Relaxed structures: Si0.125Ge0.875/Si0.6875Ge0.3125 on Si0.125Ge0.875(001)

Each layer is strained to the substrate's lattice, and an alloy is one quasirandom cell.

Bulk Si0.6875Ge0.3125, strained in its (001) plane (10 Ge and 22 Si atoms), relaxed in r2SCAN+rVV10:
32
Lattice="7.9521 0 0 0 7.9521 0 0 0 10.7892" pbc="T T T"
Si 0.028 3.977 0.631
Si 3.947 3.98 0.636
Si 0.004 0 0.664
Ge 3.972 7.947 0.671
Si 5.997 0.003 1.994
Si 1.986 3.997 1.989
Ge 5.964 3.972 1.969
Si 1.954 7.931 2.013
Si 1.958 5.964 3.339
Ge 1.983 1.987 3.361
Ge 5.969 1.96 3.384
Ge 5.995 5.989 3.361
Si 0.005 2.005 4.741
Si 3.971 1.952 4.734
Si 0.029 5.947 4.72
Ge 3.946 6.001 4.714
Si 0.005 3.979 6.044
Si 3.969 0.022 6.112
Ge 3.973 3.953 6.063
Ge 0.009 7.95 6.093
Ge 1.955 3.972 7.449
Ge 5.997 3.977 7.442
Si 2.01 0.005 7.456
Si 5.944 0.002 7.451
Si 1.982 1.963 8.793
Si 5.97 1.968 8.798
Si 1.986 5.99 8.786
Si 5.966 5.986 8.79
Si 0.008 1.974 10.12
Si 3.968 2.006 10.102
Si 3.973 5.946 10.094
Si 0.003 5.979 10.113

A superlattice of the two layers (57 Ge and 39 Si atoms), relaxed in r2SCAN:
96
Lattice="7.9521 0 0 0 7.9521 0 0 0 33.0394" pbc="T T T"
Si 0.041 0.004 0.701
Ge 3.937 0.025 0.713
Ge 0.008 3.974 0.679
Ge 3.971 3.954 0.679
Si 1.963 0.01 2.09
Ge 5.992 0.005 2.066
Ge 1.991 3.966 2.103
Ge 5.963 3.973 2.091
Ge 2.007 1.958 3.504
Ge 5.945 1.983 3.51
Ge 1.982 5.994 3.472
Ge 5.97 5.971 3.49
Ge 0.001 1.986 4.907
Si 3.975 1.981 4.891
Ge 0.004 5.968 4.911
Ge 3.972 5.973 4.891
Ge 3.977 0.029 6.287
Ge 7.951 0.007 6.326
Ge 3.974 3.949 6.283
Ge 0.003 3.971 6.322
Ge 2 0.011 7.721
Ge 5.953 0.01 7.722
Ge 1.995 3.967 7.729
Ge 5.957 3.968 7.73
Ge 1.991 5.97 9.129
Ge 5.963 5.974 9.134
Ge 2.015 1.984 9.159
Ge 5.939 1.98 9.164
Si 3.974 1.983 10.543
Ge 3.975 5.971 10.543
Ge 0.004 1.956 10.561
Ge 0.004 5.997 10.564
Ge 3.952 0.029 11.944
Ge 3.977 3.948 11.919
Ge 7.951 3.97 11.943
Si 0.023 0.007 11.97
Si 1.969 0.009 13.318
Ge 5.984 0.012 13.336
Ge 1.992 3.966 13.341
Ge 5.958 3.964 13.349
Ge 2.008 1.953 14.736
Ge 1.984 5.997 14.704
Ge 5.966 5.964 14.742
Ge 5.943 1.987 14.785
Si 3.957 1.996 16.145
Ge 3.963 5.953 16.134
Ge 0.017 1.983 16.168
Ge 0.01 5.968 16.157
Si 0.005 -0.001 17.531
Ge 3.968 0.022 17.532
Si 0.036 3.975 17.515
Si 3.934 3.953 17.483
Si 5.995 0.006 18.85
Ge 5.955 3.965 18.821
Si 1.992 3.992 18.858
Si 1.954 7.933 18.875
Ge 1.981 1.984 20.229
Ge 5.969 1.959 20.246
Si 1.963 5.964 20.198
Ge 5.989 5.987 20.212
Si 3.971 1.948 21.598
Si 0.003 2.004 21.605
Si 0.027 5.945 21.572
Ge 3.946 6.002 21.576
Si 0.004 3.98 22.902
Ge 3.973 3.952 22.921
Si 3.969 0.021 22.975
Ge 0.007 7.946 22.953
Si 2.011 0.003 24.317
Si 5.942 0 24.311
Ge 1.954 3.972 24.306
Ge 5.998 3.977 24.3
Si 1.987 5.988 25.645
Si 5.965 5.985 25.648
Si 1.982 1.963 25.652
Si 5.97 1.967 25.655
Si 0.006 1.972 26.974
Si 3.969 2.009 26.961
Si 3.974 5.943 26.954
Si 0.002 5.981 26.967
Si 0.003 0 28.309
Si 0.026 3.977 28.266
Si 3.95 3.981 28.294
Ge 3.972 7.947 28.312
Si 5.994 0.003 29.636
Si 1.973 3.999 29.628
Ge 5.978 3.973 29.623
Si 1.957 7.931 29.653
Ge 1.978 1.99 30.996
Ge 5.976 1.955 31.033
Si 1.95 5.964 30.976
Ge 6.005 5.997 31.012
Ge 3.939 5.975 32.337
Si 0.013 1.96 32.395
Si 3.966 1.98 32.361
Si 0.038 5.993 32.384
